Relaxed surfaces of Cs2Cd3S4 (Ibam)

Miller indices refer to the conventional cell with roughly a = 6.3 Å, b = 12.0 Å, c = 14.0 Å. A slab's termination, or an adsorbate's site, needn't be the most stable one. Unless it was free, the lattice is the bulk crystal's, which may come from another functional.

A (001) slab (12 Cd, 8 Cs and 16 S atoms), relaxed in r2SCAN+rVV10:
36
Lattice="6.2185 0 0 0 11.7655 0 0 0 30.6099" pbc="T T F"
Cs 4.914 1.263 8.647
Cs 4.414 7.145 8.647
S 1.778 1.607 10.233
S 1.331 7.49 10.233
S 4.971 4.257 10.259
S 4.357 10.14 10.259
Cd 3.118 3.389 11.664
Cd 0.084 5.87 11.742
Cd 6.209 9.271 11.664
Cd 3.025 11.753 11.742
Cd 0.069 2.548 11.824
Cd 3.04 8.431 11.824
S 4.448 1.568 13.192
S 4.879 7.45 13.192
S 1.416 4.314 13.259
S 1.693 10.197 13.259
Cs 4.585 4.48 15.257
Cs 4.743 10.362 15.257
Cs 1.476 1.403 15.353
Cs 1.634 7.286 15.353
S 4.525 1.569 17.351
S 1.339 4.315 17.418
S 4.803 7.451 17.351
S 1.77 10.198 17.418
Cd 3.179 3.334 18.786
Cd 6.149 9.217 18.786
Cd 3.193 0.013 18.868
Cd 0.009 2.494 18.946
Cd 6.134 5.895 18.868
Cd 3.1 8.377 18.946
S 1.862 1.626 20.35
S 4.887 4.276 20.376
S 1.248 7.508 20.35
S 4.44 10.159 20.376
Cs 1.805 4.62 21.963
Cs 1.304 10.503 21.963

A (001) slab (12 Cd, 8 Cs and 16 S atoms), relaxed in r2SCAN+rVV10 with the first 14 atoms held:
36
Lattice="6.2185 0 0 0 11.7655 0 0 0 28.5437" pbc="T T F"
Cs 1.456 1.397 13.239
Cs 4.565 4.485 13.239
Cs 1.653 7.28 13.239
Cs 4.762 10.368 13.239
S 4.455 1.581 15.305
S 1.346 4.301 15.305
S 4.872 7.464 15.305
S 1.763 10.184 15.305
Cd 3.109 0 16.796
Cd 0 2.534 16.796
Cd 3.109 3.349 16.796
Cd 0 5.883 16.796
Cd 3.109 8.417 16.796
Cd 0 9.232 16.796
S 1.771 1.576 8.563
S 4.881 4.307 8.563
S 1.338 7.459 8.563
S 4.447 10.189 8.563
Cd 6.036 2.393 9.763
Cd 2.927 3.489 9.763
Cd 3.291 8.276 9.763
Cd 0.182 9.372 9.763
Cd 3.109 0 9.963
Cd 0 5.883 9.963
S 4.474 1.554 11.524
S 1.365 4.329 11.524
S 4.853 7.437 11.524
S 1.744 10.212 11.524
S 1.727 1.561 18.405
S 4.837 4.322 18.405
S 1.382 7.443 18.405
S 4.491 10.205 18.405
Cs 4.755 1.401 20.099
Cs 1.646 4.482 20.099
Cs 4.573 7.283 20.099
Cs 1.463 10.365 20.099

A (123) slab (24 Cd, 16 Cs and 32 S atoms), relaxed in r2SCAN+rVV10:
72
Lattice="9.7415 0 0 -3.1355 16.8307 0 0 0 27.9324" pbc="T T F"
Cd 5.638 14.673 8.553
Cd 8.281 2.226 8.771
S -1.578 15.026 8.773
S 0.983 2.337 8.925
Cd 7.514 5.911 8.927
S 6.426 3.732 9.023
S 0.043 6.932 9.008
Cs 3.278 5.36 9.127
Cs 4.211 1.043 9.241
Cs 2.799 9.561 9.241
S -0.402 11.057 9.227
S 5.913 7.819 9.32
S 5.09 12.445 9.341
Cs 1.767 13.816 9.344
S 4.439 16.675 9.367
Cd -1.638 8.932 9.614
Cd -2.162 12.732 9.928
Cd 0.558 0.008 10.138
Cd 0.948 2.994 11.352
Cd 0.339 6.974 11.534
Cd -0.105 10.871 11.814
S 3.513 3.236 11.998
S 2.82 7.321 12.127
Cs 5.331 10.257 12.247
S 2.104 11.983 12.275
S 1.412 16.042 12.318
S -1.231 8.75 12.435
S 0.444 0.654 12.545
Cs 6.888 2.058 12.477
Cs 6.115 6.052 12.45
S -1.872 12.82 12.506
Cs 4.681 14.54 12.458
S -0.185 4.736 12.72
Cd 0.332 13.868 12.971
Cd 2.912 1.014 13.137
Cd 2.387 5.004 13.387
Cd 2.916 7.955 14.546
Cd 2.39 11.944 14.795
Cd 1.835 15.921 14.961
S 5.488 8.222 15.213
S 7.174 0.139 15.426
S 4.858 12.305 15.387
S 6.533 4.209 15.498
Cs -0.812 6.907 15.482
Cs -1.586 10.9 15.455
Cs -2.514 15.249 15.475
S 0.755 13.747 15.615
S 3.199 0.976 15.657
Cs -0.028 2.702 15.685
S 2.483 5.638 15.805
S 1.79 9.722 15.935
Cd 5.408 2.087 16.119
Cd 4.964 5.984 16.398
Cd 4.355 9.964 16.581
Cd 4.745 12.95 17.794
Cd 7.465 0.226 18.004
Cd 6.94 4.027 18.318
S 0.213 0.513 18.591
S -0.61 5.14 18.613
S -2.272 13.114 18.565
Cs 0.4 15.973 18.588
S 5.704 1.902 18.705
Cs 2.504 3.398 18.691
Cs 1.091 11.915 18.691
Cs 2.025 7.598 18.805
S 5.26 6.027 18.925
S -1.124 9.227 18.91
Cd 7.53 7.047 19.006
S 4.32 10.621 19.007
Cd 6.763 10.732 19.161
S 3.745 14.763 19.159
Cd 6.271 15.116 19.379

A (011) slab (12 Cd, 8 Cs and 16 S atoms), relaxed in r2SCAN+rVV10:
36
Lattice="6.2185 0 0 3.1092 9.232 0 0 0 34.3194" pbc="T T F"
S 4.707 4.121 8.185
Cs 4.496 0.872 9.135
Cd 2.913 5.059 9.34
Cd 6.105 4.577 10.18
S 7.622 6.634 10.259
S 1.37 2.4 10.553
Cs 4.563 8.121 11.625
Cd 3.084 2.844 12.332
S 4.819 4.645 12.461
S 4.469 0.606 12.705
Cd 6.208 2.424 12.827
Cs 7.849 6.302 13.744
S 1.717 2.857 14.61
Cd 3.109 0.725 14.878
S 4.877 7.795 15.165
Cs 4.751 4.343 16.054
Cd 3.108 8.35 16.839
S 4.448 0.868 17.043
S 7.989 6.071 17.276
Cd 6.219 7.821 17.48
Cs 1.468 2.597 18.265
S 4.451 8.376 19.155
Cd 3.11 6.215 19.442
S 4.502 4.082 19.71
Cs 4.588 0.637 20.575
Cd 6.229 4.515 21.492
S 7.968 6.334 21.614
S 1.399 2.294 21.858
Cd 3.134 4.095 21.987
Cs 4.765 8.05 22.694
S 4.848 4.54 23.766
S 4.815 0.305 24.06
Cd 6.332 2.363 24.14
Cd 3.306 1.88 24.979
Cs 7.941 6.068 25.185
S 1.511 2.818 26.135

A (010) slab (12 Cd, 8 Cs and 16 S atoms), relaxed in r2SCAN+rVV10:
36
Lattice="6.2185 0 0 0 14.2299 0 0 0 28.1455" pbc="T T F"
Cs 1.553 0.004 9.414
Cs 4.666 7.111 9.414
S 4.664 1.918 9.792
S 1.555 5.197 9.792
S 1.555 9.031 9.791
S 4.664 12.314 9.791
Cd 0 3.557 10.71
Cd 3.109 3.557 10.709
Cd 0 10.672 10.701
Cd 3.109 10.672 10.706
Cs 4.663 0.001 12.644
S 1.554 2.15 12.575
S 4.665 4.965 12.575
Cs 1.555 7.114 12.644
S 4.663 9.265 12.571
S 1.556 12.08 12.571
Cd 0 3.557 14.077
Cd 3.109 3.557 14.074
Cd 0 10.672 14.069
Cd 3.109 10.672 14.072
Cs 1.555 -0.001 15.502
Cs 4.663 7.115 15.502
S 4.663 2.15 15.575
S 1.556 4.965 15.575
S 1.554 9.265 15.571
S 4.665 12.08 15.571
Cd 0 3.557 17.444
Cd 3.109 3.557 17.44
Cd 0 10.672 17.436
Cd 3.109 10.672 17.437
S 1.555 1.916 18.355
S 4.664 5.199 18.355
S 4.664 9.033 18.354
S 1.555 12.312 18.354
Cs 1.553 7.118 18.731
Cs 4.666 14.226 18.731
